Relaxed structures: amorphous SiO2/HfO2 with an oxide layer of 75% W and 25% La

Each slab has the added oxide between SiO2 below and HfO2 above. Learned potentials melted, quenched and relaxed it. DFT then relaxed only its middle, for up to 12 steps.

A slab (Hf24La2O117Si24W6), relaxed in r2SCAN:
173
Lattice="10.5 0 0 0 10.5 0 0 0 30" pbc="T T F"
O 7.251 0.693 5.09
O 0.292 7.362 5.121
O 4.544 0.043 5.174
O 1.915 9.595 5.246
O 9.718 9.804 5.206
O 3.735 7.748 5.315
O 0.119 4.393 5.539
O 5.562 2.706 5.564
Si 5.759 1.071 5.727
Si 0.486 8.895 5.691
Si 3.477 9.357 5.696
Si 8.717 0.44 5.822
O 9.642 1.796 5.821
O 4.323 5.068 5.821
Si 0.344 5.976 6.018
Si 3.5 6.407 6.277
Si 5.507 4.121 6.436
Si 10.071 3.192 6.533
O 1.92 6.02 6.495
O 6.832 5.11 6.568
O 9.479 6.137 6.947
O 5.866 0.78 7.324
O 8.721 3.647 7.298
O 0.529 8.757 7.325
O 3.595 9.379 7.325
O 8.28 10.356 7.294
Si 8.234 5.179 7.435
O 0.654 3.058 7.749
O 4.152 6.838 7.704
O 6.113 8.684 7.71
O 5.189 3.599 7.944
Si 6.819 10.139 7.977
Si 4.563 8.34 8.129
O 0.574 0.648 8.321
Si 0.458 9.596 8.697
Si 1.294 2.05 8.806
O 2.93 2.222 8.782
O 7.84 5.471 8.964
Si 4.34 2.977 9.184
O 9.577 9.274 9.473
O 6.833 10.382 9.571
O 4.478 8.303 9.707
O 1.649 9.24 9.749
O 5.372 2.007 9.947
O 0.748 2.464 10.267
O 4.027 4.162 10.271
Si 7.673 5.926 10.495
O 7.993 7.502 10.537
Si 5.945 0.7 10.668
Si 9.221 8.485 10.843
O 6.212 5.51 11.076
Si 4.445 8.751 11.248
O 4.666 10.365 11.194
Si 1.494 8.791 11.311
O 0.154 7.843 11.361
O 8.819 5.322 11.451
Si 4.874 4.692 11.553
Si 0.422 2.365 11.835
O 2.956 8.285 11.786
O 6.988 1.024 11.873
O 9.636 1.421 12.035
O 8.686 9.492 11.969
O 5.542 8.105 12.188
O 1.187 10.023 12.317
Si 8.398 0.493 12.443
O 5.341 3.39 12.456
O 0.054 3.796 12.545
O 1.778 1.993 12.621
O 3.98 5.511 12.62
Si 9.123 4.55 12.83
O 7.926 3.475 12.984
Si 6.448 3.466 13.657
W 2.044 0.302 13.842
O 3.729 0.57 13.833
La 2.607 3.899 13.986
La 5.383 7.005 14.045
O 8.336 0.355 14.089
O 9.233 5.42 14.173
O 6.173 4.831 14.566
O 7.651 8.058 14.59
O 6.366 2.368 14.805
O 1.111 5.431 14.889
O 1.791 9.444 15.016
O 1.248 1.416 15.065
O 4.748 8.871 15.396
W 8.171 9.526 15.362
W 10.144 5.035 15.899
O 3.457 3.569 15.976
O 9.737 9.219 16.122
O 8.542 4.091 16.272
Hf 6.612 3.575 16.421
O 6.906 9.843 16.565
O 0.617 3.705 16.659
Hf 0.976 10.472 16.7
W 5.073 8.932 17.138
O 10.098 1.175 17.235
O 10.067 6.297 17.186
O 2.659 1.077 17.303
O 2.863 6.188 17.436
O 6.163 2.097 17.504
Hf 2.358 3.086 17.514
O 5.839 7.375 17.475
O 3.373 8.932 17.767
O 6.064 4.948 17.958
O 5.323 10.174 18.534
O 1.022 9.985 18.771
O 3.55 4.093 18.905
O 8.304 2.553 19.028
O 8.229 10.488 19.038
Hf 3.299 0.203 19.063
O 1.146 4.849 19.055
W 2.849 5.954 19.137
Hf 9.898 1.268 19.218
O 1.328 2.163 19.212
O 8.223 5.46 19.21
Hf 6.547 1.313 19.274
W 6.355 6.181 19.262
Hf 10.099 6.245 19.326
O 4.452 1.709 19.576
O 4.522 6.619 19.59
O 7.046 7.795 19.708
O 1.633 7.263 19.756
O 9.708 7.957 20.215
Hf 8.222 3.801 20.602
Hf 0.981 9.077 20.603
Hf 8.068 9.306 20.605
O 6.423 2.813 20.722
Hf 1.211 3.541 20.749
Hf 4.366 3.377 20.753
O 9.89 2.626 20.898
O 6.319 5.32 20.895
O 2.703 10.095 20.864
O 9.963 5.175 21.049
O 9.936 10.408 21.015
O 6.569 0.03 21.058
O 2.871 5.089 21.064
O 2.785 2.5 21.382
O 1.127 4.016 22.738
O 4.627 4.013 22.736
O 8.124 4.016 22.739
O 1.129 9.266 22.735
O 4.626 9.262 22.737
O 8.124 9.265 22.734
O 1.127 1.292 22.931
O 4.626 1.289 22.931
O 8.126 1.292 22.93
O 1.126 6.541 22.929
O 4.626 6.538 22.931
O 8.126 6.54 22.93
Hf 2.876 0.175 23.222
Hf 6.376 0.175 23.221
Hf 9.876 0.178 23.218
Hf 2.875 5.425 23.219
Hf 6.375 5.425 23.222
Hf 9.875 5.426 23.222
Hf 1.128 2.761 24.322
Hf 4.627 2.76 24.32
Hf 8.126 2.76 24.322
Hf 1.127 8.011 24.318
Hf 4.626 8.008 24.32
Hf 8.126 8.011 24.318
O 2.876 1.611 24.749
O 6.377 1.611 24.747
O 9.876 1.613 24.746
O 2.877 4.052 24.693
O 6.374 4.051 24.694
O 9.876 4.054 24.695
O 2.875 6.86 24.744
O 6.376 6.861 24.747
O 9.876 6.864 24.746
O 2.876 9.302 24.694
O 6.377 9.302 24.693
O 9.875 9.304 24.688

A slab (Hf24La2O117Si24W6), relaxed in r2SCAN:
173
Lattice="10.5 0 0 0 10.5 0 0 0 31" pbc="T T F"
O 6.674 5.241 5.485
O 9.338 4.465 5.626
O 5.724 2.921 5.73
O 8.583 6.984 5.715
O 5.652 0.36 5.859
O 3.814 4.537 5.941
O 0.932 2.723 6.002
O 0.122 8.522 5.957
O 7.84 9.416 5.953
Si 8.158 5.497 6.115
O 5.369 8.294 6.105
O 1.144 0.239 6.2
Si 5.435 4.437 6.184
O 3.397 1.702 6.293
O 3.029 6.829 6.322
Si 9.041 8.372 6.371
Si 5.002 1.686 6.476
Si 6.322 9.556 6.519
Si 0.051 3.935 6.58
Si 1.845 1.586 6.702
O 1.177 5.092 6.802
O 2.973 9.179 6.847
Si 1.333 9.261 6.804
Si 2.759 5.348 6.903
Si 4.019 7.942 6.937
O 5.596 4.886 7.746
O 8.157 5.403 7.742
O 5.412 1.902 8.021
O 9.838 3.473 7.974
O 8.956 8.503 7.993
O 6.14 9.698 8.137
O 1.737 1.59 8.322
O 4.577 7.365 8.374
O 0.969 8.95 8.36
O 3.217 5.222 8.486
Si 8.679 4.283 8.793
Si 4.744 5.787 8.799
Si 9.995 9.21 9.005
O 9.903 0.354 9.055
O 7.448 3.324 9.251
Si 6.152 2.358 9.367
Si 0.779 1.171 9.582
Si 5.797 10.069 9.675
O 4.219 10.339 9.94
O 9.281 5.123 9.994
O 6.582 0.952 10.077
O 4.941 3.113 10.118
O 5.45 5.715 10.226
O 1.728 0.257 10.543
O 9.723 8.633 10.485
O 0.405 2.413 10.568
O 6.223 8.86 10.668
O 2.496 3.909 11.119
Si 3.224 0.241 11.161
Si 3.969 3.243 11.403
Si 9.037 5.149 11.583
Si 1.049 3.386 11.716
Si 5.973 5.341 11.728
O 3.69 1.678 11.827
O 7.482 4.697 11.841
Si 9.387 8.215 12.006
O 9.246 6.631 12.116
O 10.285 4.307 12.16
Si 6.402 8.391 12.2
O 4.87 4.279 12.331
O 3.258 9.597 12.313
O 6.102 6.811 12.404
O 7.957 8.776 12.588
O 10.479 8.737 13.018
O 1.564 2.915 13.187
O 5.64 9.192 13.37
O 0.765 0.621 13.593
W 3.656 8.963 14.067
Si 0.455 9.681 14.245
O 3.979 7.311 14.303
O 1.87 8.944 14.633
W 0.918 2.167 14.773
O 9.793 2.621 14.93
La 7.396 9.252 15.301
O 9.824 9.817 15.411
O 4.281 9.975 15.399
O 8.747 7.245 15.485
O 7.332 1.066 15.797
O 1.831 3.269 15.923
O 1.418 0.716 16.026
O 0.273 5.4 16.715
O 6.029 7.442 16.692
W 9.68 6.806 16.925
La 3.47 0.769 17.295
Hf 0.013 0.092 17.475
W 7.072 1.228 17.547
O 0.042 8.245 17.491
O 6.012 9.934 17.469
O 5.446 1.974 17.609
O 10.498 2.083 17.68
Hf 0.978 3.727 17.785
O 8.481 10.254 17.855
O 8.042 2.611 18.114
O 8.504 6.258 18.137
W 5.502 8.291 18.123
O 3.781 8.878 18.239
O 2.561 2.747 18.506
O 2.537 5.456 18.488
O 1.615 10.334 18.71
O 4.94 6.89 19.462
O 6.672 8.488 19.545
O 10.232 4.316 19.635
O 6.971 0.863 19.744
O 9.638 0.803 19.898
O 4.043 0.821 19.99
O 4.618 4.294 20
W 3.345 5.922 19.964
O 9.22 7.92 20.049
O 7.499 4.338 20.122
Hf 8.305 2.499 20.175
Hf 8.711 6.043 20.247
Hf 2.83 9.506 20.165
O 2.521 7.476 20.332
Hf 8.373 9.643 20.258
Hf 3.262 2.719 20.355
O 2.335 4.733 21.024
O 1.566 2.349 21.293
Hf 5.667 0.757 21.44
Hf 0.464 4.164 21.539
Hf 5.98 4.397 21.509
O 7.068 6.285 21.51
Hf 5.772 7.818 21.501
Hf 0.293 0.724 21.573
O 6.876 2.47 21.641
O 1.681 9.909 21.587
O 4.36 9.394 21.696
O 6.867 9.595 21.726
O 9.581 2.621 21.887
O 9.774 5.756 21.893
O 4.486 6.105 21.887
O 4.444 2.526 21.991
O 9.413 9.827 21.991
O 0.307 0.802 23.617
O 5.556 0.794 23.612
O 0.301 4.311 23.614
O 5.55 4.297 23.607
O 0.309 7.816 23.624
O 5.557 7.792 23.615
O 3.026 0.8 23.809
O 8.276 0.801 23.813
O 3.021 4.3 23.8
O 8.273 4.306 23.807
O 3.027 7.803 23.812
O 8.279 7.805 23.819
Hf 4.137 2.551 24.089
Hf 9.386 2.555 24.094
Hf 4.141 6.049 24.09
Hf 9.391 6.055 24.103
Hf 4.142 9.551 24.096
Hf 9.395 9.555 24.108
Hf 1.553 0.804 25.202
Hf 6.802 0.798 25.2
Hf 1.553 4.304 25.197
Hf 6.799 4.299 25.195
Hf 1.559 7.805 25.207
Hf 6.804 7.798 25.203
O 0.253 2.563 25.568
O 2.696 2.554 25.619
O 5.502 2.55 25.566
O 7.944 2.552 25.619
O 2.703 6.05 25.618
O 5.506 6.043 25.569
O 7.949 6.048 25.628
O 0.26 6.059 25.577
O 5.507 9.547 25.573
O 0.258 9.563 25.588
O 2.702 9.555 25.624
O 7.949 9.552 25.63

A slab (Hf24La2O117Si24W6), relaxed in r2SCAN:
173
Lattice="10.5 0 0 0 10.5 0 0 0 30" pbc="T T F"
O 9.456 5.36 5.024
O 6.75 5.894 5.046
O 4.896 7.964 5.02
O 4.37 0.25 5.321
O 0.571 7.324 5.321
O 1.628 4.806 5.407
O 2.514 9.02 5.422
O 4.18 5.397 5.478
Si 5.356 6.507 5.639
Si 4.083 9.208 5.745
O 6.089 2.103 5.787
O 3.513 2.834 5.766
Si 0.357 5.767 5.76
O 0.042 10.028 5.775
Si 8.049 5.33 5.851
Si 1.043 8.726 5.981
Si 4.574 1.642 6.139
Si 3.06 4.377 6.079
O 7.927 3.803 6.36
O 8.487 1.21 6.556
Si 7.349 2.369 6.768
Si 9.803 0.37 6.979
O 8.207 6.273 7.172
O 5.62 6.753 7.222
O 4.476 9.098 7.325
O 0.142 5.611 7.381
O 1.114 8.47 7.573
O 4.504 1.344 7.743
O 0.369 1.413 7.683
O 2.906 4.525 7.703
O 9.441 9.755 8.107
Si 4.758 7.742 8.159
O 6.78 2.412 8.304
Si 9.351 6.058 8.286
O 3.315 7.041 8.326
Si 0.017 8.71 8.731
Si 2.88 5.606 8.896
Si 5.501 1.645 8.974
O 9.572 7.45 9.033
Si 0.387 1.864 9.251
O 0.892 3.369 9.506
O 9.365 4.97 9.488
O 1.462 5.834 9.643
O 5.469 7.974 9.57
O 6.112 0.392 9.815
O 9.409 1.736 9.955
O 4.58 2.437 10.039
O 3.931 5.146 10.035
O 1.446 0.986 10.094
Si 0.349 4.749 10.125
O 0.862 8.941 10.082
Si 4.967 8.05 11.109
O 3.358 8.332 11.079
Si 6.368 0.194 11.417
Si 1.782 8.639 11.381
Si 9.063 1.645 11.553
Si 4.356 2.361 11.646
Si 4.234 5.295 11.609
Si 1.542 1.005 11.72
O 0.416 4.836 11.745
O 7.949 0.449 11.772
O 5.177 6.603 11.833
O 5.859 9.204 11.816
O 8.169 5.724 11.956
O 2.819 1.974 12.073
O 5.431 1.28 12.21
O 8.411 2.954 12.23
O 4.74 3.858 12.167
O 1.109 7.42 12.202
O 0.038 1.422 12.279
O 1.809 10.009 12.251
O 2.906 5.615 12.476
Si 1.285 5.868 12.664
W 8.05 4.587 13.242
O 6.528 5.171 14.009
O 1.18 5.666 14.225
O 9.288 5.108 14.41
O 7.603 3.126 14.957
La 3.353 6.582 14.968
O 5.03 8.297 14.967
O 2.002 8.63 15.115
O 9.913 9.477 15.257
La 8.809 1.29 15.471
O 0.429 2.948 15.648
O 7.292 9.911 15.634
Hf 6.926 4.692 16.075
Hf 0.263 5.016 16.086
O 4.908 5.353 16.083
O 7.278 6.93 16.116
W 6.376 8.467 16.094
W 0.696 8.837 16.264
O 2.351 5.213 16.532
O 0.223 7.101 16.457
O 0.932 0.367 16.739
O 2.731 2.479 17.045
O 8.83 4.744 16.973
W 0.973 2.103 17.285
Hf 3.907 4.133 17.341
O 5.928 3.485 17.386
O 9.408 2.012 17.503
O 5.695 8.765 17.721
O 2.165 8.779 17.795
O 0.535 4.008 17.986
O 9.969 8.907 18.271
Hf 9.112 3.726 18.704
O 0.897 1.742 19.118
O 4.31 4.771 19.145
O 7.428 4.883 19.132
O 4.515 2.065 19.263
O 1.217 6.932 19.319
O 7.628 9.919 19.34
O 7.698 2.33 19.436
O 4.082 7.358 19.416
O 7.662 7.5 19.411
W 2.412 8.36 19.512
Hf 5.95 3.442 19.582
W 9.04 8.751 19.738
Hf 5.737 8.742 19.8
O 3.869 9.724 19.9
O 1.358 9.602 20.329
O 9.577 4.906 20.487
Hf 4.282 0.989 20.846
Hf 7.659 5.954 20.803
Hf 0.674 0.972 20.913
Hf 7.713 0.96 20.877
Hf 4.117 5.869 20.894
Hf 0.838 5.843 20.952
O 9.428 10.118 20.951
O 2.434 4.792 21.082
O 5.993 10.237 21.106
O 5.933 4.858 21.153
O 9.483 7.48 21.172
O 5.969 7.392 21.313
O 2.469 1.764 21.401
O 9.503 2.077 21.386
O 6.005 2.208 21.379
O 2.507 7.394 21.396
O 0.728 0.964 23.015
O 4.238 0.964 23.017
O 7.729 0.962 23.02
O 0.728 6.214 23.016
O 4.235 6.215 23.018
O 7.729 6.211 23.019
O 0.728 3.487 23.208
O 4.231 3.489 23.21
O 7.728 3.487 23.216
O 0.73 8.739 23.207
O 4.233 8.739 23.211
O 7.731 8.738 23.213
Hf 2.48 2.375 23.499
Hf 5.979 2.372 23.505
Hf 9.478 2.372 23.502
Hf 2.481 7.625 23.499
Hf 5.981 7.622 23.503
Hf 9.479 7.623 23.501
Hf 0.729 4.959 24.597
Hf 4.23 4.958 24.6
Hf 7.729 4.958 24.603
Hf 0.732 10.209 24.598
Hf 4.234 10.209 24.6
Hf 7.732 10.208 24.602
O 2.481 1.001 24.968
O 5.98 0.999 24.978
O 9.48 1 24.975
O 2.478 3.811 25.023
O 5.977 3.808 25.03
O 9.48 3.81 25.027
O 5.979 6.249 24.976
O 2.479 6.251 24.969
O 9.478 6.251 24.974
O 2.481 9.061 25.025
O 5.982 9.057 25.029
O 9.483 9.06 25.025

A slab (Hf24La2O117Si24W6), relaxed in r2SCAN:
173
Lattice="10.5 0 0 0 10.5 0 0 0 30" pbc="T T F"
O 3.771 7.743 5.163
O 9.585 5.311 5.266
O 9.933 0.17 5.441
O 9.465 2.635 5.389
O 1.26 6.575 5.44
O 5.697 9.625 5.443
O 1.648 9.165 5.541
O 7.476 1.032 5.804
O 9.752 8.157 5.819
O 6.062 6.858 5.934
Si 2.315 7.725 5.859
Si 5.131 8.196 5.95
Si 10.224 6.617 6.004
O 4.958 1.707 6.14
Si 9.016 1.282 6.157
Si 9.757 3.975 6.194
Si 0.182 9.459 6.157
Si 6.038 0.501 6.266
O 5.662 4.224 6.508
O 0.708 3.971 6.912
Si 4.71 3.021 7.078
O 3.136 3.356 7.106
Si 5.891 5.716 7.108
O 8.655 4.036 7.383
O 2.402 7.455 7.469
O 4.741 8.423 7.521
O 9.818 6.382 7.576
O 0.458 9.829 7.733
O 6.136 0.165 7.826
O 9.345 1.273 7.778
Si 1.774 3.389 7.977
O 4.539 5.926 8
O 7.151 5.95 8.097
Si 8.667 5.42 8.217
Si 3.788 7.325 8.276
O 1.317 1.88 8.408
Si 0.189 0.711 8.566
O 5.104 2.772 8.622
O 1.814 4.336 9.254
Si 6.421 10.449 9.392
O 9.053 5.131 9.742
O 7.719 9.518 9.706
O 3.477 7.809 9.796
O 5.138 9.726 10.019
O 0.126 0.232 10.092
O 6.523 1.366 10.201
Si 5.352 2.486 10.173
Si 3.88 9.075 10.737
O 3.92 2.006 10.763
Si 1.841 4.6 10.844
O 9.122 7.494 10.786
Si 9.566 5.941 11.042
O 5.691 3.797 11.051
O 3.328 5.141 11.135
Si 8.224 8.804 11.085
O 2.818 10.251 11.08
O 0.665 5.644 11.208
O 1.696 3.171 11.642
Si 0.189 10.026 11.58
O 5.614 6.236 11.708
Si 4.759 4.876 11.827
W 2.513 1.483 11.897
O 6.951 8.47 11.994
O 0.934 8.698 11.997
O 9.086 9.891 11.956
O 4.338 8.509 12.212
O 8.795 5.366 12.319
O 0.855 0.74 12.483
Si 5.692 7.623 12.487
O 3.295 1.459 13.391
O 4.471 4.436 13.38
O 9.171 2.88 13.504
O 6.42 1.847 13.577
Si 8.864 4.43 13.643
O 2.884 6.568 13.794
La 2.113 8.653 14.048
O 5.89 7.339 14.063
O 7.329 4.59 14.294
O 10.057 5.154 14.544
Si 3.458 5.258 14.476
La 8.785 0.869 14.564
W 6.32 3.063 14.809
O 10.422 9.598 14.841
O 2.234 4.291 15.046
O 4.183 9.144 15.434
O 6.981 9.655 15.409
W 5.761 8.402 15.58
O 4.779 2.85 15.722
O 4.372 5.451 15.789
O 7.459 2.389 15.949
W 0.501 4.612 16.076
O 0.067 2.977 16.252
O 1.391 8.037 16.309
W 0.032 9.183 16.642
O 1.892 0.09 16.715
O 9.423 0.418 16.819
O 5.912 7.41 17.025
Hf 3.698 4.005 17.067
O 9.254 8.054 17.052
O 9.848 5.418 17.183
O 1.881 5.133 17.392
O 2.527 2.409 17.652
W 2.087 0.802 18.313
O 0.418 9.88 18.445
O 4.76 2.984 18.544
O 4.14 5.344 18.604
O 3.94 0.355 18.661
O 7.419 5.313 18.701
O 7.31 10.48 18.68
Hf 9.1 1.026 18.759
O 7.603 2.463 18.832
Hf 9.103 6.534 18.781
O 0.549 7.314 18.939
O 7.494 7.79 18.947
O 3.96 7.869 18.851
O 0.53 1.873 18.977
Hf 2.387 6.524 18.974
Hf 5.81 1.304 19.134
Hf 5.811 6.587 19.102
O 9.587 4.889 19.97
O 2.1 10.258 20.113
Hf 7.654 3.919 20.216
O 2.17 4.963 20.196
Hf 0.616 3.48 20.343
Hf 4.111 3.898 20.3
Hf 0.449 8.889 20.302
Hf 3.919 9.249 20.304
Hf 7.457 9.187 20.329
O 9.272 10.224 20.332
O 5.662 10.313 20.547
O 5.789 5.051 20.551
O 9.257 7.688 20.744
O 2.433 2.54 20.762
O 5.778 2.485 20.779
O 9.287 2.509 20.774
O 2.288 7.77 20.773
O 5.729 7.79 20.766
O 0.536 3.658 22.41
O 4.042 3.657 22.404
O 7.541 3.658 22.407
O 0.541 8.909 22.42
O 4.043 8.909 22.42
O 7.545 8.912 22.421
O 0.541 1.131 22.607
O 4.041 1.129 22.606
O 7.541 1.13 22.614
O 0.543 6.383 22.608
O 4.043 6.383 22.603
O 7.542 6.385 22.608
Hf 2.291 2.247 22.89
Hf 5.791 2.245 22.892
Hf 9.29 2.248 22.896
Hf 2.293 7.5 22.901
Hf 5.792 7.5 22.9
Hf 9.293 7.501 22.902
Hf 0.541 4.911 23.994
Hf 4.041 4.91 23.988
Hf 7.54 4.91 23.992
Hf 0.541 10.165 24.003
Hf 4.041 10.164 24.003
Hf 7.541 10.162 24.006
O 2.291 0.814 24.424
O 5.788 0.811 24.428
O 9.292 0.813 24.428
O 2.292 3.618 24.359
O 5.79 3.616 24.361
O 9.288 3.618 24.367
O 2.293 6.058 24.421
O 5.789 6.057 24.421
O 9.291 6.058 24.422
O 2.291 8.87 24.374
O 5.793 8.868 24.376
O 9.294 8.87 24.377

A slab (Hf24La2O117Si24W6), relaxed in r2SCAN:
173
Lattice="10.5 0 0 0 10.5 0 0 0 30" pbc="T T F"
O 0.125 0.099 5.038
O 0.422 7.996 5.095
O 2.744 9.601 5.244
O 8.546 9.056 5.341
O 8.246 1.367 5.462
Si 1.164 9.407 5.503
O 7.656 3.997 5.646
O 8.871 6.288 5.605
Si 9.131 0.048 5.744
Si 9.46 7.758 5.825
O 4.395 0.877 6.194
O 6.388 6.367 6.181
O 4.925 8.612 6.259
Si 7.702 5.45 6.381
Si 3.871 9.848 6.429
Si 7.792 2.586 6.452
O 0.454 5.759 6.932
O 3.899 6.18 6.902
Si 5.206 7.167 6.942
O 3.931 3.467 7.006
O 6.352 2.299 7.105
O 1.158 9.436 7.115
Si 4.771 2.083 7.237
O 9.299 10.493 7.374
O 9.624 7.905 7.461
O 8.867 2.793 7.663
Si 3.706 4.853 7.837
Si 10.282 9.322 7.921
O 7.91 5.144 7.986
O 3.472 9.816 8.017
O 2.251 5.004 8.536
Si 0.726 5.523 8.463
O 5.641 7.363 8.507
O 4.45 1.598 8.751
Si 8.786 3.986 8.774
O 4.874 4.889 8.965
O 10.271 4.397 9.174
Si 3.9 0.198 9.295
O 0.119 9.309 9.514
Si 5.491 6.223 9.631
O 0.559 6.721 9.569
O 5.092 9.941 10.133
O 8.041 3.589 10.175
Si 0.852 8.087 10.301
O 2.769 0.54 10.448
O 2.484 8.226 10.408
O 6.816 5.843 10.45
O 4.486 6.686 10.814
Si 6.961 4.359 11.084
O 5.645 3.495 11.372
O 7.146 0.006 11.749
Si 5.605 10.096 11.66
W 3.565 7.856 11.904
O 0.467 8.128 11.869
Si 3.007 0.434 12.043
O 4.62 0.783 12.339
O 5.247 8.683 12.389
O 2.797 9.464 12.641
O 9.027 1.6 12.676
O 7.364 4.678 12.68
O 9.041 6.767 12.764
O 2.083 1.404 12.922
Si 8.194 0.216 12.967
O 2.931 6.766 13.032
Si 9.957 8.06 13.104
O 9.192 9.477 13.109
O 9.763 4.207 13.31
La 5.213 3.268 13.486
Si 8.617 5.393 13.468
Si 9.42 2.699 13.787
O 7.368 0.423 14.326
Si 1.873 2.008 14.399
O 2.938 3.192 14.479
O 7.166 8.101 14.533
O 0.276 2.201 14.574
O 0.147 7.888 14.58
O 4.486 5.177 14.741
O 8.264 2.808 14.927
O 8.325 5.657 15.021
O 5.276 1.705 15.509
O 1.498 5.072 15.603
O 2.105 1.063 15.774
O 2.353 8.141 15.828
W 3.192 4.803 15.916
O 5.148 8.001 16.044
Hf 7.168 1.366 16.056
Si 0.18 8.094 16.189
W 7.191 8.107 16.229
O 9.226 0.893 16.493
O 9.007 8.209 16.491
La 9.169 4.533 16.694
O 0.6 9.598 16.774
O 6.869 9.845 16.917
W 0.377 0.935 16.995
Hf 3.941 1.386 16.965
O 3.591 3.398 17.004
W 3.633 8.121 16.983
O 0.667 2.779 17.165
O 3.474 6.154 17.197
O 7.356 3.044 17.256
O 6.861 6.53 17.307
O 0.473 6.932 17.306
O 3.8 9.907 17.377
O 5.538 1.311 18.276
O 2.754 1.553 18.725
O 0.188 0.972 18.797
O 2.638 7.98 18.776
O 5.289 8.016 18.779
O 0.054 4.646 18.873
O 7.94 4.932 18.943
O 5.502 4.823 19.007
Hf 1.367 6.333 19.046
O 7.76 8.191 19.043
O 7.872 1.103 19.081
Hf 6.635 2.97 19.118
O 2.533 4.642 19.11
Hf 6.584 9.97 19.094
Hf 1.271 2.982 19.195
W 6.508 6.447 19.22
O 10.297 6.622 20.349
O 5.032 10.053 20.34
O 4.972 2.833 20.436
Hf 3.801 8.27 20.421
Hf 9.27 1 20.502
Hf 3.715 1.141 20.457
Hf 3.978 4.682 20.48
Hf 9.2 4.684 20.462
O 10.259 2.833 20.574
Hf 9.083 8.244 20.559
O 10.237 9.777 20.563
O 5.091 6.511 20.651
O 7.746 3.097 20.86
O 7.666 6.412 20.877
O 2.529 6.492 20.892
O 7.687 9.928 20.944
O 2.452 2.868 20.953
O 2.611 9.934 20.954
O 3.628 1.19 22.567
O 8.88 1.192 22.579
O 3.628 4.697 22.572
O 8.879 4.694 22.58
O 3.627 8.19 22.569
O 8.88 8.189 22.579
O 1.101 1.19 22.765
O 6.352 1.192 22.769
O 1.098 4.694 22.759
O 6.353 4.692 22.769
O 1.098 8.188 22.765
O 6.352 8.192 22.772
Hf 2.217 2.943 23.047
Hf 2.216 9.94 23.049
Hf 7.47 2.942 23.06
Hf 2.218 6.442 23.052
Hf 7.47 6.444 23.063
Hf 7.468 9.942 23.061
Hf 4.878 1.19 24.154
Hf 10.135 1.19 24.16
Hf 4.882 4.692 24.157
Hf 10.136 4.691 24.161
Hf 4.877 8.191 24.158
Hf 10.133 8.189 24.163
O 3.585 2.943 24.521
O 8.84 2.942 24.534
O 8.837 6.447 24.54
O 3.584 6.45 24.53
O 3.585 9.943 24.522
O 8.841 9.943 24.532
O 0.782 2.944 24.576
O 6.026 2.942 24.581
O 0.782 6.437 24.583
O 6.026 6.44 24.585
O 0.783 9.938 24.582
O 6.027 9.942 24.585
